Relaxed crystal structures

Ti4AlGe6Si (I-4m2), relaxed in r2SCAN:
{"group": "I-4m2", "cell": {"a": 3.649, "c": 28.274}, "sites": [["Ti", "4e", 0, 0, 0.1785], ["Ti", "4f", 0, 0.5, 0.0751], ["Al", "2a", 0, 0, 0], ["Ge", "2b", 0, 0, 0.5], ["Ge", "2c", 0, 0.5, 0.25], ["Ge", "4e", 0, 0, 0.3446], ["Ge", "4f", 0, 0.5, 0.591], ["Si", "2d", 0, 0.5, 0.75]]}

Ti4AlGe6Si (Pmm2), relaxed in r2SCAN:
{"group": "Pmm2", "cell": {"a": 3.651, "b": 3.663, "c": 14.084}, "sites": [["Ti", "1a", 0, 0, 0.103], ["Ti", "1b", 0, 0.5, 0.896], ["Ti", "1c", 0.5, 0, 0.5947], ["Ti", "1d", 0.5, 0.5, 0.3957], ["Al", "1a", 0, 0, 0.7458], ["Ge", "1b", 0, 0.5, 0.249], ["Ge", "1c", 0.5, 0, 0.2495], ["Ge", "1d", 0.5, 0.5, 0.7452], ["Si", "1a", 0, 0, 0.441], ["Ge", "1b", 0, 0.5, 0.5612], ["Ge", "1c", 0.5, 0, 0.9269], ["Ge", "1d", 0.5, 0.5, 0.056]]}

TiGeSi (Fdd2), relaxed in PBEsol:
{"group": "Fdd2", "cell": {"a": 8.612, "b": 4.878, "c": 8.358}, "sites": [["Ti", "8a", 0, 0, 0], ["Si", "8a", 0, 0, 0.3315], ["Ge", "8a", 0, 0, 0.6645]]}
